Relaxed structures from a DFT study of the reaction Si-O + H2 → Si-H + H-O of one molecule with one Si-O bond in organosilicate glass (SiCOH) with one methyl group to three Si (modelled as Si30C10O55H30)

They can include metastable forms, forms that only their symmetry keeps from distorting, and reference structures, such as a clean host or a free molecule. Many lattices were held, and may come from another functional. Learned potentials proposed many of the starting structures, and made any amorphous part.

A cell of the film after the reaction (10 C, 32 H, 55 O and 30 Si atoms), relaxed in r2SCAN+rVV10:
127
Lattice="11.9381 -0.1924 -0.2767 -0.1928 12.2302 -0.2485 -0.2786 -0.251 11.684" pbc="T T T"
Si 3.667 7.802 -0.235
O 3.148 9.339 -0.227
O 1.218 11.095 -0.136
O 5.62 3.06 0.104
Si 7.524 10.274 0.146
H -0.035 1.482 0.417
O 5.124 7.62 0.427
H 9.917 9.94 0.398
Si 4.044 2.909 0.469
O 3.317 4.354 0.538
O 2.606 6.861 0.525
O 7.727 4.516 0.725
O 10.336 4.89 0.69
O 7.448 11.706 0.942
O 7.068 9.168 1.261
Si 0.807 11.75 1.285
C 0.428 1.256 1.379
Si 2.621 5.508 1.443
H 1.255 1.954 1.534
Si 9.077 4.462 1.629
O 11.584 10.598 1.647
H 9.352 2.01 1.685
O 1.082 5.029 1.707
H 11.506 7.449 1.701
Si 5.963 8.085 1.708
H 11.63 1.258 1.887
O 4.009 2.292 1.993
H 0.493 5.621 2.19
H 1.26 8.12 2.19
C 9.37 2.828 2.412
O 6.698 6.826 2.373
O 2.044 11.706 2.364
O 6.462 1.408 2.514
O 5.296 11.248 2.498
Si 6.873 -0.143 2.555
C 0.283 8.083 2.683
O 8.929 5.573 2.825
O 4.916 8.682 2.798
H 10.347 2.83 2.906
Si 11.663 9.568 2.905
H 4.51 5.94 2.997
Si 5.183 2.205 3.09
C 3.431 5.8 3.065
H 8.608 2.616 3.168
O 5.744 3.675 3.477
Si 7.752 6.434 3.526
O 10.17 9.498 3.509
H 3.006 6.683 3.555
H 0.365 7.445 3.573
Si 4.866 10.097 3.562
O 7.608 11.796 3.612
H 3.244 4.938 3.712
Si 2.091 11.275 3.929
O 8.351 7.748 4.228
O 3.4 10.352 4.156
O 0.758 10.425 4.272
O 4.63 1.514 4.446
O 6.975 5.616 4.69
Si 9.361 8.886 4.753
O 5.952 10.097 4.77
Si 6.156 4.254 4.928
Si 7.274 11.018 4.997
O 2.377 0.347 5.149
H 10.033 5.178 5.223
O 8.518 10.093 5.417
Si 3.663 1.157 5.696
O 7.115 3.156 5.679
O 4.801 4.516 5.787
O 10.38 8.283 5.837
C 9.986 5.469 6.278
O 7.149 -0.175 6.438
O 3.218 2.512 6.469
H 8.935 5.612 6.55
O 0.593 6.981 6.45
Si 10.953 6.989 6.624
O 4.486 0.177 6.692
O 2.317 4.969 6.742
Si 3.64 4.037 6.822
H 10.367 4.632 6.874
H 7.275 8.903 7.199
Si 7.229 2.956 7.287
Si 5.93 0.256 7.422
Si 1.799 6.385 7.356
O 3.081 7.394 7.393
O 6.166 1.822 7.772
O 8.677 2.557 7.876
O 6.853 4.404 7.902
O 10.917 7.342 8.222
C 7.519 9.227 8.215
H 2.173 9.727 8.202
H 8.401 9.87 8.161
O 4.258 4.202 8.324
O 5.476 6.569 8.291
Si 4.226 7.578 8.532
O 5.743 11.529 8.468
O 4.742 9.097 8.585
Si 5.618 5.018 8.736
H 1.078 11.028 8.679
H 7.788 8.326 8.776
O 1.181 6.223 8.859
Si 6.042 10.004 8.985
C 1.962 10.456 8.988
H 2.807 11.147 9.033
H 9.072 0.134 9.434
Si 8.933 2.538 9.503
H 10.7 0.808 9.582
Si 0.035 7.087 9.654
C 9.667 0.909 9.931
H 3.217 1.925 9.914
O 9.827 3.842 9.854
O 3.549 7.104 9.913
O 7.506 2.693 10.287
O 5.95 4.862 10.304
O 0.581 8.415 10.392
O 11.279 5.954 10.482
H 9.288 10.327 10.477
Si 1.588 9.687 10.617
O 6.17 10.06 10.606
H 8.975 8.623 10.833
C 2.991 1.548 10.918
H 3.419 0.543 11.005
H 9.631 0.713 11.006
H 1.907 1.473 11.017
Si 10.849 4.467 10.962
Si 6.573 3.655 11.206
C 8.936 9.636 11.248
H 0.044 3.739 11.288

A cell of the film after the gas was taken out (10 C, 30 H, 55 O and 30 Si atoms), relaxed in r2SCAN+rVV10:
125
Lattice="11.9381 -0.1924 -0.2767 -0.1928 12.2302 -0.2485 -0.2786 -0.251 11.684" pbc="T T T"
Si 3.615 7.689 -0.203
C 9.181 9.755 -0.236
O 3.064 9.209 -0.078
O 5.865 3.134 0.039
O 1.341 11.163 -0.018
H 11.895 1.345 0.11
O 3.407 4.154 0.073
O 0.826 4.59 0.112
O 2.466 6.628 0.185
Si 7.48 10.246 0.233
Si 4.303 2.83 0.339
H 9.82 9.772 0.649
Si 2.25 5.099 0.712
O 10.388 5.13 0.698
O 4.887 7.436 0.742
O 7.791 4.743 0.82
O 7.464 11.675 1.034
H 1.5 2.054 1.064
C 0.619 1.436 1.25
O 6.861 9.136 1.25
Si 0.906 11.93 1.338
H 9.525 2.237 1.654
Si 9.17 4.68 1.676
O 11.614 10.882 1.709
O 4.19 2.499 1.946
H -0.164 7.893 1.886
Si 5.832 8.064 1.869
H 0.108 1.852 2.124
H 1.475 8.461 2.255
C 9.493 3.027 2.413
O 6.535 1.474 2.545
O 6.653 6.868 2.547
O 2.106 11.911 2.462
Si 6.908 -0.087 2.628
C 2.251 5.03 2.551
O 5.328 11.319 2.605
C 0.459 8.362 2.656
H 10.452 3.031 2.943
H 2.109 4.003 2.902
O 9.022 5.778 2.876
H 3.203 5.394 2.955
H 1.449 5.649 2.964
O 4.891 8.752 2.998
Si 5.298 2.351 3.104
H 8.712 2.761 3.132
Si -0.219 9.983 3.192
O 5.913 3.785 3.541
H 0.512 7.69 3.521
O 10.204 9.634 3.456
Si 7.812 6.559 3.616
Si 4.893 10.199 3.702
O 7.658 11.892 3.678
Si 2.136 11.454 4.026
O 8.366 7.919 4.261
O 3.426 10.508 4.273
O 0.767 10.646 4.334
O 4.657 1.682 4.432
Si 9.436 9.025 4.728
O 7.162 5.691 4.818
O 6.004 10.232 4.894
Si 6.302 4.347 5.009
Si 7.355 11.13 5.075
H 10.229 5.275 5.179
O 2.465 0.506 5.267
O 8.621 10.215 5.456
Si 3.772 1.331 5.742
O 10.52 8.395 5.725
O 7.236 3.235 5.779
O 4.921 4.649 5.814
C 10.176 5.578 6.23
O 0.748 7.136 6.445
O 7.296 -0.047 6.517
O 3.333 2.676 6.528
H 9.121 5.688 6.503
Si 11.092 7.133 6.552
O 4.663 0.404 6.728
H 10.59 4.763 6.835
O 2.443 5.121 6.832
Si 3.771 4.194 6.875
H 7.468 9.058 7.27
Si 7.437 3.098 7.39
Si 1.918 6.551 7.402
O 3.21 7.539 7.447
Si 6.088 0.42 7.496
O 6.413 1.948 7.929
O 8.915 2.776 7.968
O 7.029 4.556 7.952
O 10.996 7.544 8.13
H 8.543 10.063 8.249
O 5.637 6.712 8.275
C 7.676 9.399 8.287
H 2.253 9.712 8.333
O 4.427 4.344 8.361
O 5.847 11.67 8.524
Si 4.386 7.713 8.55
O 4.883 9.235 8.555
Si 5.779 5.173 8.76
H 1.242 11.076 8.803
O 1.259 6.448 8.897
H 7.954 8.511 8.864
Si 6.159 10.141 9.012
C 2.082 10.447 9.123
H 2.968 11.082 9.186
H 8.766 0.193 9.449
H 10.511 0.495 9.473
Si 9.188 2.574 9.587
Si 0.022 7.255 9.62
C 9.554 0.802 9.906
H 3.742 1.42 9.922
O 3.792 7.22 9.958
O 10.387 3.552 10.072
O 6.104 5.039 10.334
O 11.141 6.074 10.31
O 7.827 2.997 10.371
O 0.48 8.55 10.466
O 6.213 10.154 10.634
Si 1.608 9.706 10.738
H 9.352 10.174 10.709
H 9.564 0.579 10.977
H 2.465 0.912 11.035
C 3.523 1.169 10.967
H 8.917 8.488 11.037
Si 11.026 4.656 11.07
H 4.113 0.281 11.225
Si 6.762 3.854 11.236

A cell of the film with the gas or its products, at a minimum along the reaction's path (10 C, 32 H, 55 O and 30 Si atoms), relaxed in r2SCAN+rVV10:
127
Lattice="11.9512 -0.0943 0.067 -0.0942 12.1278 0.0674 0.0664 0.0679 11.9111" pbc="T T T"
Si 2.806 2.315 0.229
O 2.646 5.805 0.179
Si 9.57 11.691 0.308
O 3.022 10.572 0.448
O 8.845 3.551 0.637
C 7.888 11.015 0.578
Si 8.44 5.132 0.685
O 3.523 0.998 0.844
O 9.804 6.018 0.88
H 7.927 9.968 0.896
O 0.399 6.826 1.294
H 7.337 11.587 1.33
O 1.892 2.951 1.383
O 11.624 4.253 1.509
Si 2.775 11.753 1.527
O 10.522 11.502 1.629
O 1.172 11.992 1.649
Si 11.117 5.758 1.78
H 6.354 4.871 1.92
O 11.561 1.767 2.145
C 7.286 5.425 2.081
Si 0.512 3.187 2.156
H 7.037 6.487 2.166
Si 11.805 0.181 2.293
H 7.725 5.096 3.03
H 4.326 2.478 3.072
H 9.786 8.551 3.1
H 4.536 11.029 3.096
C 3.459 11.216 3.142
H 5.339 1.04 3.256
O 10.721 5.928 3.337
H 11.518 8.471 3.444
H 2.969 10.27 3.403
H 8.63 10.885 3.402
H 6.04 2.646 3.473
H 10.667 10.002 3.596
C 5.145 2.037 3.652
O 0.887 3.571 3.673
C 10.575 8.931 3.757
H 8.121 0.315 3.922
H 5.52 5.941 3.859
H 3.254 11.926 3.949
O 11.734 11.987 3.942
H 7.037 10.986 4.167
C 8.065 11.368 4.201
H 4.722 7.264 4.709
O 2.749 5.011 4.829
C 5.242 6.31 4.848
Si 10.621 5.634 4.925
Si 1.307 4.315 5.038
O 10.849 1.981 5.174
O 9.684 4.336 5.207
Si 11.462 0.484 5.318
O 0.166 5.406 5.409
H 6.159 6.494 5.415
Si 4.795 2.093 5.455
Si 10.231 8.548 5.519
Si 4.136 5.122 5.69
O 9.98 6.928 5.659
O 3.355 1.44 5.88
O 8.364 2.146 5.93
O 4.802 3.656 5.896
Si 8.777 11.04 5.873
Si 9.788 2.909 5.975
O 0.86 0.649 6.136
O 8.951 9.42 6.092
O 10.274 11.662 6.072
O 1.436 3.239 6.239
O 5.915 1.27 6.29
O 11.534 8.931 6.414
H 4.486 8.998 6.415
Si 1.949 1.747 6.615
H 7.624 4.936 6.632
Si 7.413 1.235 6.889
H 4.315 10.643 7.047
O 7.83 11.81 6.969
H 7.176 4.613 7.133
O 3.767 5.639 7.173
C 4.492 9.599 7.33
O 10.284 3.103 7.498
O 1.724 9.204 7.815
H 5.491 9.532 7.772
Si 0.111 9.136 7.858
O 2.096 1.657 8.224
O 1.335 5.952 8.159
H 5.93 6.77 8.173
O 7.463 1.878 8.357
Si 2.921 5.989 8.475
H 7.676 6.822 8.489
Si 3.195 9.031 8.492
O 11.464 10.35 8.658
O 11.551 7.763 8.782
H 5.044 0.638 8.938
O 10.806 5.255 8.943
Si 10.718 3.638 8.956
C 6.686 6.848 8.957
O 3.352 7.472 8.956
Si 0.079 6.373 9.104
H 4.157 2.112 9.305
O 0.243 3.201 9.283
Si 1.119 1.867 9.504
O 6.418 4.041 9.513
H 6.571 7.819 9.452
O 0.096 0.634 9.626
C 4.993 1.49 9.623
Si 6.573 2.416 9.617
O 3.239 4.939 9.663
O 3.259 9.88 9.879
O 9.657 3.161 10.054
Si 11.65 11.114 10.065
Si 6.549 5.515 10.209
H 4.782 1.092 10.619
O 0.562 6.359 10.648
O 1.994 1.985 10.846
O 0.915 10.574 10.842
O 10.307 10.999 10.947
O 7.437 2.102 10.963
Si 3.783 5.041 11.191
O 7.856 5.6 11.169
O 5.24 5.731 11.187
Si 2.314 9.86 11.19
Si 8.95 2.527 11.359
H 7.391 11.13 11.551
O 2.009 8.357 11.676
O 3.949 3.528 11.758
O 9.738 1.224 11.852
Si 1.443 6.875 11.902

A cell of the film after the reaction (10 C, 32 H, 55 O and 30 Si atoms), relaxed in r2SCAN+rVV10:
127
Lattice="11.9512 -0.0943 0.067 -0.0942 12.1278 0.0674 0.0664 0.0679 11.9111" pbc="T T T"
Si 2.671 2.414 0.1
O 2.813 10.573 0.385
O 3.403 1.052 0.586
H 9.021 9.026 0.575
Si 9.496 11.42 0.572
Si 8.256 4.982 0.73
O 9.69 5.781 0.741
O 8.764 0.669 0.813
C 8.437 9.93 0.782
O 8.459 3.377 1.008
O 0.259 6.77 1.104
O 1.929 3.029 1.395
O 11.558 4.168 1.45
Si 2.875 11.802 1.431
Si 11.016 5.688 1.643
O 10.79 11.41 1.572
H 7.983 9.835 1.769
H 6.145 5.181 1.897
H 7.016 6.722 1.939
C 7.133 5.637 2.017
O 1.382 12.021 2.006
O 11.65 1.73 2.155
Si 0.532 3.195 2.162
Si 11.915 0.153 2.377
H 5.068 11.365 2.461
C 4.021 11.284 2.768
H 4.157 2.609 2.993
H 7.502 5.396 3.019
H 9.87 8.641 2.974
H 3.815 10.229 2.978
H 5.375 1.342 3.226
O 10.616 5.989 3.173
H 8.887 11.152 3.263
H 5.813 3.03 3.455
H 11.546 8.46 3.505
C 5.011 2.296 3.605
H 5.163 6.161 3.582
H 10.777 10.039 3.568
H 8.251 0.543 3.72
O 0.834 3.685 3.653
C 10.604 8.979 3.712
H 7.188 11.188 3.746
H 3.874 11.845 3.693
C 8.183 11.592 3.968
O 11.637 11.987 4.018
C 5.112 6.45 4.632
H 4.738 7.478 4.675
O 2.543 5.292 4.81
Si 10.41 5.724 4.757
O 9.461 4.419 4.948
O 10.639 2.038 4.955
Si 1.149 4.507 5.009
H 6.127 6.442 5.044
Si 11.302 0.597 5.319
Si 4.602 2.311 5.399
O 11.879 5.427 5.382
Si 10.042 8.623 5.419
O 9.724 7.007 5.472
Si 3.987 5.363 5.577
O 8.152 2.267 5.743
Si 9.59 3.003 5.727
Si 8.647 11.179 5.699
O 3.158 1.634 5.779
O 4.568 3.872 5.847
O 8.748 9.546 5.858
O 10.109 11.799 6.114
O 0.653 0.895 6.181
O 1.295 3.462 6.226
O 5.699 1.497 6.272
H 4.219 9.394 6.307
O 11.222 8.966 6.472
Si 1.799 1.966 6.592
Si 7.238 1.341 6.727
O 7.56 11.894 6.688
O 3.752 6.005 7.038
H 4.107 10.99 7.064
O 10.17 3.245 7.203
C 4.247 9.922 7.265
O 1.474 9.459 7.692
H 5.244 9.787 7.695
Si 11.826 9.185 7.938
O 1.271 6.144 7.963
H 5.999 6.523 8.058
O 2.024 1.913 8.196
O 7.47 1.881 8.215
Si 2.846 6.251 8.326
H 7.742 6.251 8.255
Si 2.94 9.302 8.387
O 10.722 5.428 8.623
Si 10.515 3.816 8.673
O 11.157 10.429 8.72
C 6.817 6.509 8.784
O 3.168 7.747 8.846
Si 0.012 6.463 8.945
O 11.507 7.899 8.864
H 4.443 1.415 9.218
O 11.94 3.224 9.177
H 6.936 7.521 9.184
Si 0.932 2.045 9.403
H 5.594 0.098 9.482
O 11.989 0.627 9.47
H 9.376 3.549 9.527
O 3.178 5.166 9.476
Si 6.716 2.252 9.61
O 6.252 3.812 9.555
C 5.305 1.101 9.817
O 2.919 10.126 9.785
Si 11.42 11.314 10.047
Si 6.506 5.312 10.137
O 0.488 6.256 10.483
O 7.827 2.077 10.771
O 1.691 2.192 10.819
H 4.99 1.02 10.857
O 0.611 10.732 10.912
O 10.084 11.463 10.937
Si 3.701 5.145 11.011
O 5.198 5.745 11.044
O 7.773 5.284 11.142
Si 2.021 9.974 11.118
O 10.418 2.389 11.435
O 3.789 3.608 11.53
O 1.719 8.43 11.475
Si 1.313 6.897 11.721
H 10.908 3.075 11.915
O 2.664 6.008 11.931
Si 8.893 2.173 11.966
H 7.696 10.041 11.953

A cell of the film after the gas was taken out (10 C, 30 H, 55 O and 30 Si atoms), relaxed in r2SCAN+rVV10:
125
Lattice="11.9512 -0.0943 0.067 -0.0942 12.1278 0.0674 0.0664 0.0679 11.9111" pbc="T T T"
O 2.654 5.831 0.143
Si 2.809 2.336 0.23
Si 9.579 11.694 0.339
O 3.029 10.596 0.448
C 7.906 11.004 0.64
O 8.803 3.562 0.65
Si 8.42 5.149 0.65
O 9.797 6.018 0.847
O 3.527 1.026 0.857
H 7.959 9.961 0.969
O 0.397 6.809 1.302
O 1.899 2.987 1.381
H 7.365 11.58 1.396
O 11.602 4.244 1.501
Si 2.806 11.769 1.541
O 10.559 11.491 1.636
O 1.205 11.986 1.708
Si 11.098 5.751 1.766
H 6.324 4.935 1.877
C 7.253 5.497 2.022
O 11.579 1.762 2.134
Si 0.511 3.194 2.148
H 7 6.561 2.065
Si 11.825 0.182 2.313
H 7.687 5.207 2.985
H 4.331 2.534 3.102
H 9.818 8.584 3.08
H 4.622 11.07 3.054
C 3.542 11.227 3.131
H 5.35 1.1 3.276
O 10.678 5.916 3.32
H 11.543 8.45 3.443
H 3.085 10.264 3.39
H 8.706 10.927 3.373
H 6.04 2.706 3.522
H 10.738 10.004 3.594
C 5.146 2.09 3.683
O 0.872 3.569 3.67
C 10.611 8.936 3.748
H 8.175 0.35 3.889
H 5.55 5.914 3.881
H 3.339 11.92 3.952
O 11.725 12.013 3.966
H 7.089 11.016 4.087
C 8.114 11.4 4.158
O 2.75 5.011 4.799
H 4.831 7.266 4.755
Si 10.605 5.644 4.915
C 5.285 6.278 4.875
Si 1.301 4.33 5.023
O 10.815 1.997 5.197
O 9.663 4.358 5.239
Si 11.445 0.508 5.341
O 0.161 5.427 5.378
Si 4.778 2.117 5.484
H 6.207 6.388 5.454
Si 10.235 8.561 5.504
O 9.978 6.945 5.647
Si 4.117 5.133 5.693
Si 8.777 11.052 5.844
O 3.333 1.458 5.882
O 8.329 2.187 5.969
Si 9.764 2.931 6.003
O 4.774 3.671 5.956
O 8.943 9.431 6.051
O 10.266 11.675 6.093
O 0.839 0.682 6.162
O 1.425 3.27 6.239
O 5.889 1.286 6.322
O 11.52 8.951 6.421
H 4.489 8.946 6.452
Si 1.934 1.779 6.626
Si 7.394 1.229 6.901
O 7.802 11.805 6.92
H 4.3 10.604 7.042
O 3.704 5.694 7.147
C 4.478 9.568 7.352
O 10.264 3.121 7.525
O 1.701 9.2 7.831
H 5.469 9.518 7.811
Si 0.088 9.145 7.868
H 5.889 6.677 8.11
O 2.088 1.699 8.234
O 1.284 5.96 8.16
H 7.651 6.502 8.247
O 7.465 1.8 8.396
Si 2.87 5.994 8.469
Si 3.169 9.022 8.512
O 11.454 10.362 8.673
C 6.729 6.697 8.807
O 11.508 7.774 8.783
H 5.064 0.532 8.998
Si 10.696 3.645 8.988
O 10.766 5.264 8.985
O 3.307 7.464 8.987
Si 0.039 6.388 9.116
H 6.807 7.704 9.229
H 4.154 2.004 9.317
O 0.228 3.222 9.31
Si 1.11 1.89 9.516
O 6.398 3.964 9.517
O 0.089 0.653 9.626
Si 6.564 2.345 9.644
O 3.203 4.921 9.633
C 4.994 1.401 9.661
O 3.239 9.881 9.89
O 9.64 3.144 10.081
Si 6.55 5.461 10.15
Si 11.642 11.135 10.074
H 4.778 1.027 10.664
O 0.546 6.391 10.652
O 1.987 1.991 10.858
O 0.907 10.605 10.86
O 7.43 2.059 10.995
O 10.297 11.025 10.954
O 7.851 5.583 11.117
O 5.235 5.74 11.105
Si 3.776 5.051 11.15
Si 2.301 9.88 11.206
Si 8.933 2.517 11.391
H 7.389 11.105 11.626
O 3.949 3.546 11.74
O 1.983 8.385 11.711
O 9.732 1.232 11.909
Si 1.437 6.891 11.905

A cell of the film with the gas or its products, at a minimum along the reaction's path (10 C, 32 H, 55 O and 30 Si atoms), relaxed in r2SCAN+rVV10:
127
Lattice="11.9512 -0.0943 0.067 -0.0942 12.1278 0.0674 0.0664 0.0679 11.9111" pbc="T T T"
O 2.647 5.792 0.111
Si 2.813 2.299 0.19
Si 9.594 11.667 0.285
O 3.039 10.568 0.401
O 8.814 3.518 0.613
Si 8.418 5.101 0.631
C 7.913 10.993 0.574
O 3.532 0.993 0.824
O 9.79 5.979 0.824
H 7.956 9.955 0.918
O 1.891 2.949 1.33
O 0.392 6.773 1.258
H 7.367 11.585 1.314
O 11.596 4.206 1.467
Si 2.812 11.733 1.501
O 10.567 11.455 1.587
Si 11.097 5.715 1.733
O 1.212 11.953 1.67
H 6.328 4.862 1.858
C 7.256 5.422 2.013
O 11.584 1.725 2.107
Si 0.511 3.159 2.11
H 7.003 6.485 2.076
Si 11.83 0.143 2.273
H 4.351 2.489 3.044
H 7.692 5.114 2.97
H 9.799 8.53 3.042
H 4.628 11.023 3.011
C 3.548 11.182 3.088
H 5.362 1.05 3.23
O 10.687 5.884 3.287
H 3.089 10.219 3.342
H 8.696 10.9 3.343
H 11.529 8.424 3.393
H 6.061 2.652 3.467
H 10.702 9.967 3.538
C 5.163 2.044 3.631
O 0.886 3.546 3.625
C 10.592 8.899 3.701
H 5.541 5.901 3.835
H 8.172 0.322 3.868
H 3.346 11.871 3.913
O 11.721 11.964 3.925
H 7.085 10.99 4.069
C 8.111 11.372 4.134
H 4.82 7.247 4.717
O 2.756 4.989 4.768
C 5.283 6.261 4.832
Si 10.612 5.613 4.882
Si 1.309 4.303 4.982
O 10.829 1.964 5.149
O 9.672 4.325 5.204
Si 11.453 0.472 5.298
O 0.168 5.395 5.343
Si 4.792 2.083 5.431
H 6.21 6.377 5.402
Si 10.238 8.531 5.464
O 9.987 6.915 5.615
Si 4.13 5.103 5.652
O 3.344 1.43 5.831
Si 8.783 11.023 5.817
O 8.344 2.148 5.925
O 4.794 3.641 5.889
Si 9.778 2.895 5.961
O 8.951 9.402 6.024
O 0.852 0.647 6.112
O 10.272 11.648 6.061
O 1.433 3.236 6.193
O 5.9 1.253 6.274
H 4.502 8.918 6.408
O 11.534 8.928 6.363
Si 1.946 1.747 6.576
Si 7.402 1.202 6.861
O 7.811 11.777 6.898
H 4.338 10.57 7.022
O 3.731 5.642 7.119
C 4.5 9.527 7.317
O 10.283 3.079 7.482
Si 0.107 9.112 7.81
O 1.721 9.169 7.773
H 5.491 9.454 7.774
O 1.302 5.91 8.116
H 5.902 6.615 8.072
O 2.103 1.671 8.184
O 7.466 1.793 8.348
H 7.665 6.524 8.269
Si 2.887 5.951 8.432
Si 3.182 8.984 8.467
O 11.472 10.322 8.625
O 11.531 7.734 8.713
C 6.717 6.675 8.797
Si 10.71 3.611 8.944
O 10.781 5.23 8.935
O 3.314 7.426 8.944
H 5.103 0.471 8.996
Si 0.056 6.352 9.064
H 4.171 1.944 9.248
H 6.732 7.684 9.22
O 0.239 3.186 9.273
Si 1.126 1.855 9.469
O 6.395 3.935 9.504
O 0.109 0.615 9.569
C 5.01 1.36 9.629
Si 6.572 2.316 9.61
O 3.215 4.885 9.604
O 3.244 9.84 9.848
O 9.648 3.123 10.036
Si 11.658 11.1 10.024
Si 6.546 5.433 10.134
H 4.777 1.015 10.638
O 0.554 6.368 10.603
H 9.134 8.65 10.6
O 2.005 1.948 10.81
H 9.043 7.935 10.788
O 0.916 10.568 10.819
O 10.31 10.998 10.9
O 7.45 2.015 10.952
Si 3.777 5.016 11.124
O 7.847 5.548 11.103
O 5.233 5.711 11.091
Si 2.31 9.843 11.166
Si 8.95 2.484 11.345
H 7.41 11.084 11.55
O 3.954 3.51 11.71
O 1.99 8.352 11.68
O 9.766 1.205 11.853
Si 1.437 6.859 11.865

A cell of the film with the gas or its products, at a minimum along the reaction's path (10 C, 32 H, 55 O and 30 Si atoms), relaxed in r2SCAN+rVV10:
127
Lattice="11.9512 -0.0943 0.067 -0.0942 12.1278 0.0674 0.0664 0.0679 11.9111" pbc="T T T"
Si 1.381 6.881 0.055
Si 2.833 2.529 0.196
O 9.017 3.372 0.226
O 8.9 0.728 0.269
O 2.695 5.931 0.256
O 3.079 10.638 0.402
Si 9.495 11.385 0.394
Si 8.512 4.896 0.514
O 3.499 1.109 0.603
C 8.251 10.076 0.724
O 9.795 5.865 0.825
H 8.738 9.111 0.898
O 0.346 6.872 1.324
Si 2.866 11.877 1.417
O 2.016 3.037 1.486
O 11.693 4.28 1.559
H 6.418 4.354 1.647
H 7.6 10.3 1.571
O 10.636 11.469 1.562
O 1.271 12.041 1.643
Si 11.091 5.75 1.79
C 7.303 4.952 1.891
O 11.638 1.782 2.035
H 6.98 5.982 2.067
Si 11.878 0.197 2.228
Si 0.579 3.202 2.179
H 7.743 4.565 2.818
H 4.76 11.379 2.936
C 3.67 11.421 3.003
H 5.175 1.405 3.173
H 3.93 2.669 3.19
H 9.923 8.641 3.195
H 3.314 10.411 3.243
O 10.591 5.932 3.322
H 8.673 10.877 3.39
H 5.62 3.071 3.515
H 11.629 8.469 3.62
C 4.845 2.313 3.677
O 0.887 3.541 3.722
H 10.86 10.047 3.727
H 8.039 0.278 3.841
H 3.385 12.072 3.832
H 5.604 5.704 3.855
C 10.699 8.984 3.887
O 11.785 12.026 3.884
H 7.039 10.89 4.076
C 8.035 11.339 4.147
H 4.998 7.159 4.652
O 2.79 5.011 4.835
C 5.383 6.15 4.828
O 10.672 1.963 4.927
Si 10.607 5.689 4.933
Si 1.31 4.391 5.027
Si 11.396 0.537 5.219
O 9.732 4.38 5.34
O 0.208 5.548 5.291
H 6.321 6.229 5.388
Si 4.642 2.154 5.5
Si 10.238 8.603 5.623
Si 4.157 5.135 5.733
O 9.983 6.979 5.692
O 8.203 2.251 5.793
Si 8.734 11.077 5.832
Si 9.706 2.852 5.878
O 3.222 1.512 5.995
O 10.245 11.672 5.973
O 0.718 0.804 6.121
O 5.811 1.225 6.139
O 4.737 3.661 6.109
O 8.913 9.464 6.112
O 1.338 3.38 6.283
H 4.832 9.295 6.549
O 11.458 8.963 6.629
Si 1.794 1.875 6.668
Si 7.299 1.301 6.77
O 7.805 11.909 6.899
O 3.785 5.812 7.145
H 4.526 10.937 7.131
O 10.258 2.645 7.385
O 1.877 9.548 7.548
C 4.684 9.901 7.45
Si 0.295 9.447 7.899
H 5.608 9.861 8.035
O 7.275 1.99 8.222
O 1.372 6.142 8.175
H 5.905 6.992 8.228
O 1.86 1.828 8.278
H 7.651 6.694 8.288
Si 3.246 9.293 8.408
Si 2.965 6.209 8.451
H 4.689 1.008 8.55
O 11.686 10.714 8.644
O 3.386 7.721 8.826
Si 10.277 3.11 8.934
O 9.428 4.479 8.94
H 10.879 6.024 8.859
C 6.766 6.913 8.897
O 0.11 8.312 9.042
H 3.942 2.444 9.239
Si 0.199 6.697 9.163
C 4.735 1.712 9.386
O 11.849 3.234 9.37
O 6.274 4.161 9.426
H 6.916 7.885 9.377
Si 6.368 2.531 9.471
Si 0.97 2.14 9.596
H 9.118 4.918 9.748
O 3.311 5.221 9.685
O 3.11 10.044 9.84
O 9.62 2.033 9.947
O 0.169 0.814 10.001
Si 6.546 5.593 10.149
Si 11.683 11.283 10.16
H 4.531 1.147 10.3
O 0.606 6.385 10.704
O 1.919 2.525 10.831
O 7.156 2.154 10.851
O 10.248 11.097 10.871
O 7.932 5.522 11.03
O 0.828 10.625 11.003
Si 3.843 5.233 11.22
O 5.321 5.902 11.208
Si 2.266 9.934 11.21
Si 8.713 2.105 11.287
O 2.012 8.43 11.723
H 7.686 10.037 11.746
O 4.024 3.712 11.768
